Relaxed surfaces of U3Cu4Ge4 (Immm)

Miller indices refer to the conventional cell with roughly a = 4.2 Å, b = 6.6 Å, c = 13.9 Å. A slab's termination, or an adsorbate's site, needn't be the most stable one. Unless it was free, the lattice is the bulk crystal's, which may come from another functional.

A (011) slab with C added as an adsorbate (1 C, 16 Cu, 16 Ge and 12 U atoms, net moment 0.1 μB), relaxed in RPBE with the first 30 atoms held:
45
Lattice="8.0566 0 0 -2.4447 8.4332 0 0 0 25.8421" pbc="T T F"
Ge 5.712 1.597 6.619
Ge 4.49 5.813 6.619
U 0.202 0.039 6.676
U -1.02 4.256 6.676
Cu 3.367 0.934 6.899
Cu 2.145 5.15 6.899
Ge 1.452 2.669 7.423
Ge 0.23 6.886 7.423
U 4.151 3.435 8.545
U 2.929 7.652 8.545
Cu 7.246 2.037 8.59
Cu 6.024 6.253 8.59
Cu 2.102 0.565 8.935
Cu 0.88 4.782 8.935
Ge 6.706 4.165 9.986
Ge 5.484 8.381 9.986
Ge 3.949 1.096 10.498
Ge 2.727 5.313 10.498
Cu 6.302 1.77 10.87
U 1.26 2.61 10.926
Cu 5.08 5.987 10.87
U 0.038 6.826 10.926
U 4.345 3.486 12.416
U 3.123 7.703 12.416
Cu 0.526 0.109 12.473
Cu -0.697 4.325 12.473
Ge 2.878 0.783 12.845
Ge 1.656 5 12.845
Ge 6.956 1.931 13.357
Ge 5.734 6.148 13.357
Cu 4.726 1.398 14.42
Cu 3.535 5.463 14.446
Cu 5.18 8.272 14.698
U 1.451 2.707 14.79
Cu 6.327 4.025 14.8
U 0.215 6.821 14.76
Ge 2.879 7.635 15.742
Ge 4.162 3.436 16.05
Cu 3.565 0.967 16.501
Cu 2.184 5.159 16.462
Ge 1.241 0.307 16.577
Ge -0.19 4.478 16.701
U 6.689 1.622 16.881
U 5.312 6.257 16.88
C 5.267 8.294 17.739

A (011) slab (16 Cu, 16 Ge and 12 U atoms), relaxed in RPBE with the first 30 atoms held:
44
Lattice="8.0566 0 0 -2.4447 8.4332 0 0 0 25.8421" pbc="T T F"
Ge 5.712 1.597 6.619
Ge 4.49 5.813 6.619
U 0.202 0.039 6.676
U -1.02 4.256 6.676
Cu 3.367 0.934 6.899
Cu 2.145 5.15 6.899
Ge 1.452 2.669 7.423
Ge 0.23 6.886 7.423
U 4.151 3.435 8.545
U 2.929 7.652 8.545
Cu 7.246 2.037 8.59
Cu 6.024 6.253 8.59
Cu 2.102 0.565 8.935
Cu 0.88 4.782 8.935
Ge 6.706 4.165 9.986
Ge 5.484 8.381 9.986
Ge 3.949 1.096 10.498
Ge 2.727 5.313 10.498
Cu 6.302 1.77 10.87
U 1.26 2.61 10.926
Cu 5.08 5.987 10.87
U 0.038 6.826 10.926
U 4.345 3.486 12.416
U 3.123 7.703 12.416
Cu 0.526 0.109 12.473
Cu -0.697 4.325 12.473
Ge 2.878 0.783 12.845
Ge 1.656 5 12.845
Ge 6.956 1.931 13.357
Ge 5.734 6.148 13.357
Cu 4.726 1.315 14.407
Cu 3.503 5.53 14.407
U 1.459 2.662 14.799
Cu 6.421 4.06 14.754
U 0.237 6.878 14.798
Cu 5.2 8.277 14.754
Ge 4.159 3.427 15.934
Ge 2.937 7.644 15.933
Cu 3.466 0.946 16.446
Cu 2.242 5.162 16.446
Ge 1.121 0.282 16.724
U 6.632 1.841 16.67
Ge -0.103 4.5 16.724
U 5.409 6.058 16.67
